Relaxed surfaces of TlZr4Te5 (P63/mmc)

Miller indices refer to the conventional cell with roughly a = 3.8 Å, c = 40.9 Å. A slab's termination, or an adsorbate's site, needn't be the most stable one. Unless it was free, the lattice is the bulk crystal's, which may come from another functional.

A (0001) slab (20 Te, 4 Tl and 16 Zr atoms), relaxed in r2SCAN+rVV10:
40
Lattice="3.8359 0 0 0 6.6439 0 0 0 55.9743" pbc="T T F"
Tl 0 0.017 7.904
Te 0 2.255 10.086
Te 1.918 5.497 10.132
Zr 0 0.039 11.951
Zr 1.918 3.283 11.958
Te 0 2.214 13.92
Te 1.918 5.538 13.896
Zr 1.918 3.331 15.812
Zr 0 6.635 15.809
Te 0 2.213 17.73
Te 1.918 5.538 17.736
Zr 0 0.001 19.657
Zr 1.918 3.32 19.654
Te 0 2.215 21.56
Te 1.918 5.535 21.559
Zr 0 0 23.518
Zr 1.918 3.322 23.519
Te 0 2.215 25.359
Te 1.918 5.538 25.359
Tl 0 0 27.987
Tl 1.918 3.322 27.987
Te 1.918 1.107 30.616
Te 0 4.428 30.616
Zr 0 0 32.455
Zr 1.918 3.322 32.456
Te 1.918 1.107 34.414
Te 0 4.431 34.415
Zr 0 0.002 36.32
Zr 1.918 3.321 36.317
Te 1.918 1.109 38.244
Te 0 4.428 38.238
Zr 1.918 3.331 40.165
Zr 0 6.635 40.162
Te 1.918 1.108 42.054
Te 0 4.427 42.079
Zr 0 0.039 44.016
Zr 1.918 3.283 44.023
Te 0 4.468 45.842
Te 1.918 1.067 45.889
Tl 1.918 3.305 48.071

A (10-13) slab (40 Te, 8 Tl and 32 Zr atoms), relaxed in r2SCAN+rVV10 with the first 49 atoms held:
80
Lattice="3.8359 0 0 1.9179 42.1689 0 0 0 32.2581" pbc="T T F"
Te 3.836 5.19 12.266
Zr 3.836 24.242 12.342
Zr 1.918 11.036 12.548
Te 1.918 30.122 12.632
Tl 1.918 40.599 12.901
Te 3.836 8.907 13.17
Zr 3.836 27.993 13.254
Zr 1.918 14.786 13.461
Te 1.918 33.838 13.536
Zr 3.836 2.765 13.956
Te 3.836 12.623 14.074
Te 3.836 21.932 14.059
Zr 3.836 31.728 14.162
Te 1.918 37.526 14.433
Tl 1.918 19.122 14.515
Te 1.918 0.717 14.597
Zr 3.836 6.516 14.868
Te 3.836 16.311 14.971
Te 3.836 25.62 14.956
Zr 3.836 35.478 15.075
Te 1.918 4.405 15.494
Zr 1.918 23.457 15.57
Zr 3.836 10.251 15.776
Te 3.836 29.337 15.86
Tl 3.836 39.814 16.129
Te 1.918 8.122 16.398
Zr 1.918 27.208 16.482
Zr 3.836 14.001 16.688
Te 3.836 33.053 16.764
Zr 1.918 1.98 17.184
Te 1.918 11.838 17.302
Te 1.918 21.147 17.287
Zr 1.918 30.943 17.39
Tl 3.836 18.337 17.743
Te 3.836 36.741 17.661
Te 1.918 42.101 17.825
Zr 1.918 5.731 18.096
Te 1.918 15.526 18.199
Te 1.918 24.835 18.184
Zr 1.918 34.693 18.302
Te 3.836 3.62 18.722
Zr 3.836 22.672 18.797
Zr 1.918 9.466 19.004
Te 1.918 28.552 19.088
Tl 1.918 39.029 19.357
Te 3.836 7.336 19.626
Zr 3.836 26.422 19.71
Zr 1.918 13.216 19.916
Te 1.918 32.268 19.992
Te 1.918 1.793 8.004
Zr 3.836 3.859 8.014
Te 1.918 5.793 8.843
Zr 3.836 7.844 9.036
Zr 3.836 11.751 9.751
Te 1.918 9.732 9.878
Tl 3.836 41.456 9.947
Zr 1.918 3.468 10.649
Te 1.918 23.005 10.556
Te 1.918 13.481 10.844
Zr 3.836 15.592 10.822
Tl 3.836 20.53 11.1
Te 3.836 1.431 11.412
Zr 1.918 7.291 11.548
Te 1.918 17.413 11.734
Te 1.918 26.466 11.661
Te 3.836 20.047 20.524
Te 3.836 10.992 20.597
Zr 3.836 30.179 20.703
Te 1.918 36.094 20.816
Tl 1.918 16.929 21.158
Zr 1.918 21.871 21.433
Te 3.836 23.975 21.426
Zr 3.836 34.06 21.482
Te 3.836 14.454 21.702
Te 3.836 27.77 22.389
Zr 1.918 25.739 22.464
Zr 1.918 29.673 23.238
Te 3.836 31.751 23.369
Zr 1.918 33.76 24.13
Te 3.836 35.801 24.115

A (10-12) slab (40 Te, 8 Tl and 32 Zr atoms), relaxed in r2SCAN+rVV10 with the first 40 atoms held:
80
Lattice="3.8359 0 0 0 41.5095 0 0 0 29.9673" pbc="T T F"
Te 1.918 38.034 11.831
Zr 1.918 11.477 12.012
Zr 0 32.232 12.012
Te 0 5.627 12.185
Zr 1.918 15.287 12.63
Zr 0 36.042 12.63
Te 0 22.458 12.671
Te 0 9.403 12.798
Tl 1.918 19.691 13.344
Te 0 26.205 13.278
Tl 0 40.446 13.344
Te 0 13.178 13.41
Te 0 29.98 13.891
Te 0 16.925 14.017
Zr 0 3.341 14.058
Zr 1.918 24.096 14.058
Te 0 33.755 14.503
Zr 0 7.151 14.676
Zr 1.918 27.906 14.676
Te 1.918 1.349 14.857
Te 0 37.502 15.11
Zr 0 10.945 15.291
Zr 1.918 31.7 15.291
Te 1.918 5.095 15.465
Zr 0 14.755 15.909
Zr 1.918 35.51 15.909
Te 1.918 21.926 15.95
Te 1.918 8.871 16.077
Tl 0 19.16 16.623
Te 1.918 25.673 16.558
Tl 1.918 39.914 16.623
Te 1.918 12.646 16.689
Te 1.918 29.448 17.17
Zr 1.918 2.809 17.337
Te 1.918 16.393 17.296
Zr 0 23.564 17.337
Te 1.918 33.224 17.782
Zr 1.918 6.619 17.955
Zr 0 27.374 17.955
Te 0 0.817 18.136
Zr 0 4.035 8.009
Te 1.918 1.993 8.138
Te 1.918 5.994 8.747
Zr 0 8.043 8.743
Te 1.918 23.307 9.088
Zr 0 11.986 9.16
Te 1.918 9.982 9.46
Tl 0 20.876 9.812
Zr 0 15.89 9.941
Te 1.918 26.835 9.959
Te 1.918 13.787 10.122
Tl 1.918 40.971 10.177
Te 1.918 30.542 10.515
Zr 1.918 3.789 10.703
Te 1.918 17.781 10.698
Zr 0 24.68 10.771
Te 1.918 34.28 11.124
Zr 1.918 7.678 11.312
Zr 0 28.466 11.45
Te 0 1.81 11.599
Te 1.918 37.041 18.369
Zr 1.918 10.385 18.518
Zr 0 31.173 18.655
Te 0 4.571 18.844
Zr 1.918 14.171 19.197
Te 0 21.07 19.269
Zr 0 35.062 19.265
Te 0 8.309 19.453
Te 0 25.064 19.845
Tl 0 39.39 19.79
Te 0 12.016 20.009
Zr 1.918 22.961 20.026
Tl 1.918 17.975 20.155
Te 0 28.869 20.507
Zr 1.918 26.865 20.808
Te 0 15.544 20.879
Zr 1.918 30.808 21.224
Te 0 32.857 21.22
Te 0 36.858 21.829
Zr 1.918 34.816 21.958

A (10-11) slab (40 Te, 8 Tl and 32 Zr atoms), relaxed in r2SCAN+rVV10 with the first 34 atoms held:
80
Lattice="3.8359 0 0 1.9179 41.1088 0 0 0 27.8838" pbc="T T F"
Zr 1.918 8.026 11.484
Te 3.836 22.856 11.575
Zr 1.918 11.857 11.794
Te 3.836 26.639 11.882
Te 3.836 2.257 12.127
Zr 1.918 15.704 12.106
Te 3.836 30.451 12.191
Te 3.836 6.04 12.433
Tl 1.918 20.152 12.467
Te 3.836 34.263 12.5
Te 3.836 9.852 12.743
Zr 1.918 24.599 12.827
Te 3.836 38.047 12.807
Te 3.836 13.664 13.052
Zr 1.918 28.446 13.139
Te 3.836 17.448 13.358
Zr 1.918 32.278 13.45
Zr 1.918 36.124 13.762
Tl 1.918 40.572 14.122
Zr 3.836 3.911 14.483
Zr 3.836 7.757 14.795
Te 1.918 22.587 14.886
Zr 3.836 11.589 15.105
Te 1.918 26.371 15.193
Te 1.918 1.988 15.438
Zr 3.836 15.436 15.417
Te 1.918 30.183 15.502
Te 1.918 5.772 15.745
Tl 3.836 19.883 15.778
Te 1.918 33.995 15.811
Te 1.918 9.584 16.054
Zr 3.836 24.331 16.138
Te 1.918 37.778 16.118
Te 1.918 13.396 16.363
Tl 1.918 40.682 7.277
Te 1.918 23.418 7.931
Zr 3.836 4.128 8.4
Te 1.918 27.004 8.523
Te 1.918 2.063 8.664
Tl 3.836 21.054 8.85
Te 1.918 30.747 8.8
Zr 3.836 8.166 8.858
Zr 3.836 12.12 8.926
Te 1.918 6.135 8.976
Te 1.918 34.505 9.129
Te 1.918 38.226 9.254
Te 1.918 10.152 9.401
Zr 3.836 16.094 9.388
Zr 3.836 24.919 9.503
Te 1.918 14.007 9.718
Zr 3.836 28.746 9.881
Te 1.918 18.042 9.983
Zr 3.836 32.537 10.185
Zr 3.836 36.381 10.453
Tl 3.836 40.555 10.803
Zr 1.918 4.118 11.103
Zr 3.836 28.166 16.53
Te 1.918 17.139 16.778
Zr 3.836 32.023 16.844
Zr 3.836 35.91 17.131
Tl 3.836 40.684 17.631
Zr 1.918 3.635 17.816
Zr 1.918 7.502 18.057
Te 3.836 21.952 18.253
Zr 1.918 11.274 18.363
Te 3.836 25.962 18.579
Zr 1.918 15.068 18.799
Zr 1.918 23.897 18.859
Te 3.836 29.926 18.911
Te 3.836 1.844 19.019
Te 3.836 5.549 19.12
Zr 1.918 27.908 19.199
Te 3.836 33.88 19.238
Te 3.836 9.284 19.447
Tl 1.918 18.954 19.483
Te 3.836 37.925 19.536
Zr 1.918 31.858 19.565
Te 3.836 12.992 19.745
Zr 1.918 35.914 19.841
Te 3.836 16.565 20.376
